Relaxed surfaces of Ba4SbSn3O12 (Im-3m)

Miller indices refer to the conventional cell with roughly a = 8.3 Å. A slab's termination, or an adsorbate's site, needn't be the most stable one. Unless it was free, the lattice is the bulk crystal's, which may come from another functional.

A (100) slab (12 Ba, 36 O, 3 Sb and 9 Sn atoms), relaxed in PBEsol with the first 20 atoms held:
60
Lattice="8.3047 0 0 0 8.3047 0 0 0 26.2142" pbc="T T F"
O 0 0 12.119
O 4.152 0 12.086
Ba 2.076 2.076 12.086
Ba 6.229 2.076 12.086
O 0 4.152 12.086
O 4.152 4.152 12.052
Ba 2.076 6.229 12.086
Ba 6.229 6.229 12.086
Sb 0 0 14.162
O 2.043 0 14.162
Sn 4.152 0 14.162
O 6.262 0 14.162
O 0 2.043 14.162
O 4.152 2.076 14.162
Sn 0 4.152 14.162
O 2.076 4.152 14.162
Sn 4.152 4.152 14.162
O 6.229 4.152 14.162
O 4.152 6.229 14.162
O 0 6.262 14.162
O 0 0 7.945
O 4.152 0 7.964
O 0 4.152 7.964
O 4.152 4.152 8.012
Ba 2.048 2.048 8.119
Ba 6.257 2.048 8.119
Ba 2.048 6.257 8.119
Ba 6.257 6.257 8.119
Sn 0 0 10
O 2.075 0 10.014
Sn 4.152 0 10.006
O 6.229 0 10.014
O 0 2.075 10.014
O 4.152 2.119 10.008
Sn 0 4.152 10.006
O 2.119 4.152 10.008
Sb 4.152 4.152 10.001
O 6.186 4.152 10.008
O 0 6.229 10.014
O 4.152 6.186 10.008
O 0 0 16.121
O 4.152 0 16.164
O 0 4.152 16.164
O 4.152 4.152 16.32
Ba 2.096 2.096 16.361
Ba 6.208 2.096 16.361
Ba 2.096 6.208 16.361
Ba 6.208 6.208 16.361
Sn 0 0 18.219
O 2.047 0 18.164
Sn 4.152 0 18.22
O 6.258 0 18.164
O 0 2.047 18.164
O 4.152 2.003 18.23
Sn 0 4.152 18.22
O 2.003 4.152 18.23
O 6.302 4.152 18.23
O 0 6.258 18.164
O 4.152 6.302 18.23
Sb 4.152 4.152 18.423

A (411) slab (24 Ba, 72 O, 6 Sb and 18 Sn atoms), relaxed in PBEsol with the first 44 atoms held:
120
Lattice="11.7446 0 0 -5.8723 12.4571 0 0 0 27.5368" pbc="T T F"
O 1.445 2.79 11.815
O 4.404 2.768 11.807
O 7.34 2.768 11.807
O 10.3 2.79 11.815
Sb 0 4.152 12.296
Sn 5.872 4.152 12.296
Ba -2.936 10.381 12.296
O 0 10.392 12.265
Ba 2.936 10.381 12.296
O 5.872 10.37 12.328
O -1.445 5.514 12.778
O 1.445 5.514 12.778
O 4.404 5.536 12.786
O 7.34 5.536 12.786
Ba 0 0.692 13.275
O 2.936 0.692 13.275
Ba 5.872 0.692 13.275
O 8.808 0.692 13.275
Sn -2.936 6.921 13.275
Sn 2.936 6.921 13.275
O -1.468 8.305 13.764
O 1.468 8.305 13.764
O 4.428 8.327 13.772
O 7.317 8.327 13.772
O 0 3.471 14.222
O 5.872 3.449 14.285
Ba 2.936 3.46 14.254
Ba 8.808 3.46 14.254
Sn 0 9.689 14.254
Sb 5.872 9.689 14.254
O -4.428 11.051 14.735
O -1.468 11.073 14.743
O 1.468 11.073 14.743
O 4.428 11.051 14.735
Sn 2.936 0 15.233
Sn 8.808 0 15.233
O -2.936 6.229 15.233
Ba 0 6.229 15.233
O 2.936 6.229 15.233
Ba 5.872 6.229 15.233
O 1.468 1.384 15.722
O 4.428 1.406 15.73
O 7.317 1.406 15.73
O 10.277 1.384 15.722
O 4.473 4.3 8.109
O 7.271 4.3 8.109
Sn 0 5.738 8.364
Sb 5.872 5.54 8.523
O 5.872 12.067 8.511
Ba -2.977 11.877 8.612
Ba 2.977 11.877 8.612
O 0 12.008 8.564
O 4.487 6.964 9.001
O 7.258 6.964 9.001
O -1.512 6.89 9.076
O 1.512 6.89 9.076
Ba 5.872 2.202 9.179
O 2.878 1.902 9.403
O 8.867 1.902 9.403
Ba 0 1.947 9.501
Sn -2.96 8.256 9.462
Sn 2.96 8.256 9.462
O -4.276 9.793 9.847
O 4.276 9.793 9.847
O -1.507 9.777 9.859
O 1.507 9.777 9.859
Ba 2.995 4.726 10.206
Ba 8.75 4.726 10.206
O 0 4.738 10.35
Sb 0 11.096 10.275
Sn 5.872 11.078 10.253
O 5.872 4.976 10.445
O -1.458 12.351 10.946
O 1.458 12.351 10.946
O -4.405 12.422 10.969
O 4.405 12.422 10.969
Sn 2.96 1.369 11.329
Sn 8.785 1.369 11.329
Ba 5.872 7.641 11.323
Ba 0 7.666 11.316
O -2.953 7.679 11.399
O 2.953 7.679 11.399
O 5.872 9.01 16.118
Sn 0 2.775 16.213
Sb 5.872 2.767 16.195
Ba -2.865 8.899 16.211
Ba 2.865 8.899 16.211
O 0 8.992 16.298
O -1.452 4.192 16.579
O 1.452 4.192 16.579
O 4.475 4.171 16.558
O 7.269 4.171 16.558
Ba 0 11.777 17.124
Sn 2.936 5.521 17.242
Sn 8.809 5.521 17.242
O -2.993 11.847 17.163
O 2.993 11.847 17.163
Ba 5.872 11.9 17.156
O -1.431 6.879 17.57
O 1.431 6.879 17.57
O 4.508 6.884 17.68
O 7.237 6.884 17.68
Sn 5.872 8.352 18.035
O 0 2.198 18.144
O 5.872 2.194 18.058
Ba 2.856 2.085 18.25
Ba 8.889 2.085 18.25
Sb 0 8.282 18.274
O -4.49 9.755 18.527
O 4.49 9.755 18.527
O -1.443 9.889 18.495
O 1.443 9.889 18.495
Ba 0 4.765 18.884
Ba 5.872 4.753 18.916
O 2.994 4.57 18.988
O 8.75 4.57 18.988
Sn -2.986 10.958 19.012
Sn 2.986 10.958 19.012
O 2.726 0.105 19.995
O 9.019 0.105 19.995

A (211) slab (12 Ba, 36 O, 3 Sb and 9 Sn atoms), relaxed in PBEsol:
60
Lattice="7.1921 0 0 0 11.7446 0 0 0 25.9712" pbc="T T F"
Sn 7.034 8.824 8.036
O 3.406 0.22 8.244
Ba 3.914 2.777 8.168
O 5.753 4.519 8.73
O 5.902 1.375 8.96
O 6.079 7.339 9.024
O 6.024 10.325 8.955
Ba 1.121 0.181 9.56
O 1.385 2.921 9.632
O 1.189 8.84 9.597
Sb 4.742 11.695 9.611
Ba 1.062 5.671 9.669
Sn 4.833 5.924 9.73
O 3.526 4.46 10.371
O 3.457 7.196 10.455
O 3.7 10.322 10.648
O 3.754 1.47 10.671
Ba 6.097 2.86 11.165
Sn 2.415 8.812 11.213
Sn 2.43 2.928 11.326
O 5.989 11.689 11.316
O 5.98 5.83 11.425
Ba 6.005 8.876 11.357
O 1.115 4.476 12.092
O 1.116 7.288 12.095
O 1.196 10.236 12.123
O 1.196 1.468 12.164
O 3.596 3.158 12.986
Sb 0 5.878 12.986
Ba 3.596 5.889 12.986
O 3.596 8.667 12.986
Sn 0 11.728 12.986
Ba 3.596 11.728 12.986
O 5.996 1.468 13.807
O 5.996 10.236 13.848
O 6.077 4.476 13.879
O 6.076 7.288 13.876
O 1.212 5.83 14.546
Sn 4.762 2.928 14.645
Ba 1.187 8.876 14.614
O 1.203 11.689 14.655
Ba 1.095 2.86 14.806
Sn 4.777 8.812 14.758
O 3.439 1.47 15.301
O 3.492 10.322 15.323
O 3.735 7.196 15.516
O 3.666 4.46 15.6
Sn 2.359 5.924 16.242
O 5.807 2.921 16.339
Ba 6.13 5.671 16.302
Ba 6.071 0.181 16.411
O 6.003 8.84 16.374
Sb 2.45 11.695 16.36
O 1.113 7.339 16.947
O 1.29 1.375 17.011
O 1.168 10.325 17.017
O 1.439 4.519 17.241
O 3.786 0.22 17.727
Ba 3.278 2.777 17.803
Sn 0.158 8.824 17.935

A (310) slab (16 Ba, 48 O, 4 Sb and 12 Sn atoms), relaxed in PBEsol with the first 36 atoms held:
80
Lattice="8.3047 0 0 -4.1524 13.1309 0 0 0 26.3152" pbc="T T F"
Ba 2.076 5.252 11.193
Ba 6.229 5.252 11.193
O -2.076 11.818 11.193
Sn 0 11.818 11.193
O 2.076 11.818 11.193
Sn 4.152 11.818 11.193
O 0 0.657 11.85
O 0 7.233 11.818
O 4.152 7.222 11.85
O 4.152 0.688 11.86
Sn 0 2.626 12.506
O 2.109 2.626 12.506
Sb 4.152 2.626 12.506
O 6.195 2.626 12.506
Ba -2.076 9.192 12.506
Ba 2.076 9.192 12.506
O 0 4.596 13.163
O 4.152 4.564 13.152
O 0 11.161 13.163
O 4.152 11.151 13.194
Ba 2.076 0 13.819
Ba 6.229 0 13.819
O -2.076 6.565 13.819
Sn 0 6.565 13.819
O 2.076 6.565 13.819
Sn 4.152 6.565 13.819
O 4.152 1.98 14.444
O 0 1.97 14.476
O 0 8.535 14.476
O 4.152 8.567 14.486
Ba 2.076 3.939 15.133
Ba 6.229 3.939 15.133
O -2.109 10.505 15.133
Sn 0 10.505 15.133
O 2.109 10.505 15.133
Sb 4.152 10.505 15.133
O 0 2.032 8.167
O 0 8.901 8.178
Sn 4.152 4.095 8.527
Sn 0 3.939 8.677
O 2.018 3.995 8.753
O 6.287 3.995 8.753
Ba -1.957 10.56 8.769
Ba 1.957 10.56 8.769
O 0 12.286 9.228
O 4.152 5.99 9.286
O 4.152 12.351 9.267
O 0 5.961 9.412
Ba 1.909 1.304 9.706
Ba 6.396 1.304 9.706
Sb 0 7.883 9.811
Sn 4.152 7.824 9.971
O -2.069 8.052 9.961
O 2.069 8.052 9.961
O 4.152 9.809 10.378
O 4.152 3.23 10.597
O 0 3.344 10.669
O 0 9.767 10.743
O 4.152 5.814 15.64
O 4.152 12.449 15.556
O 0 6.016 15.918
O 0 12.506 15.946
O 2.126 1.149 16.389
O 6.179 1.149 16.389
Sn 4.152 1.41 16.366
Sn 0 1.311 16.528
Ba -2.15 7.871 16.56
Ba 2.15 7.871 16.56
O 0 3.312 16.877
O 4.152 3.286 17.018
O 4.152 10.042 17.013
O 0 9.908 17.056
O 2.109 5.23 17.558
O 6.196 5.23 17.558
Sn 4.152 5.291 17.623
Ba -2.184 11.813 17.568
Ba 2.184 11.813 17.568
Sb 0 5.074 17.75
O 4.152 7.19 18.112
O 0 0.197 18.158

A (110) slab (16 Ba, 48 O, 4 Sb and 12 Sn atoms), relaxed in PBEsol:
80
Lattice="8.3047 0 0 0 11.7446 0 0 0 27.5446" pbc="T T F"
O 2.516 0 7.274
O 6.169 0 7.844
Sb 8.19 0 7.943
Sn 4.233 0 8.174
Ba 2.105 3.053 8.283
Ba 2.105 8.692 8.283
O 0.164 1.397 9.29
O 0.164 10.348 9.29
O 3.957 1.468 9.46
O 0.203 4.336 9.453
O 3.933 4.366 9.47
O 0.203 7.409 9.453
O 3.933 7.378 9.47
O 3.957 10.277 9.46
Ba 6.219 5.872 10.051
Ba 2.069 5.872 10.827
O 6.222 2.905 10.945
Sn 4.177 2.984 10.881
Sn 8.262 2.957 10.852
Sn 4.177 8.76 10.881
O 6.222 8.84 10.945
Sn 8.262 8.787 10.852
Ba 2.055 0 10.955
Ba 6.23 0 10.969
O 2.056 2.809 10.989
O 2.056 8.936 10.989
O 4.21 1.396 12.332
O 8.222 1.414 12.251
O 4.21 10.348 12.332
O 8.222 10.331 12.251
O 4.13 4.346 12.439
O 8.283 4.414 12.415
O 8.283 7.331 12.415
O 4.13 7.399 12.439
O 2.121 0 13.651
O 2.011 5.872 13.744
Sn 0.006 0 13.782
Sb 4.134 0 13.792
O 6.163 0 13.801
Ba 2.068 2.928 13.773
Ba 6.22 2.945 13.771
Sn 4.158 5.872 13.762
Sb 8.286 5.872 13.753
Ba 2.068 8.817 13.773
Ba 6.22 8.8 13.771
O 6.273 5.872 13.894
O 4.13 1.458 15.129
O 8.283 1.526 15.106
O 8.283 10.218 15.106
O 4.13 10.286 15.129
O 0.058 4.476 15.213
O 0.058 7.269 15.213
O 4.07 4.458 15.293
O 4.07 7.286 15.293
O 2.069 2.968 16.599
O 6.208 3.064 16.556
Ba 2.078 5.872 16.575
Ba 6.207 5.872 16.59
O 6.208 8.681 16.556
O 2.069 8.777 16.599
Ba 6.221 0 16.717
Sn 0.025 2.888 16.664
Sn 4.11 2.915 16.692
Sn 4.11 8.83 16.692
Sn 0.025 8.857 16.664
Ba 2.067 0 17.493
O 4.356 1.537 18.092
O 8.085 1.506 18.075
O 8.109 4.404 18.084
O 8.109 7.34 18.084
O 4.356 10.208 18.092
O 8.085 10.239 18.075
O 4.316 4.475 18.255
O 4.316 7.269 18.255
Ba 6.258 2.82 19.262
Ba 6.258 8.925 19.262
Sn 0.08 5.872 19.37
Sb 4.038 5.872 19.602
O 2.016 5.872 19.701
O 6.668 5.872 20.271
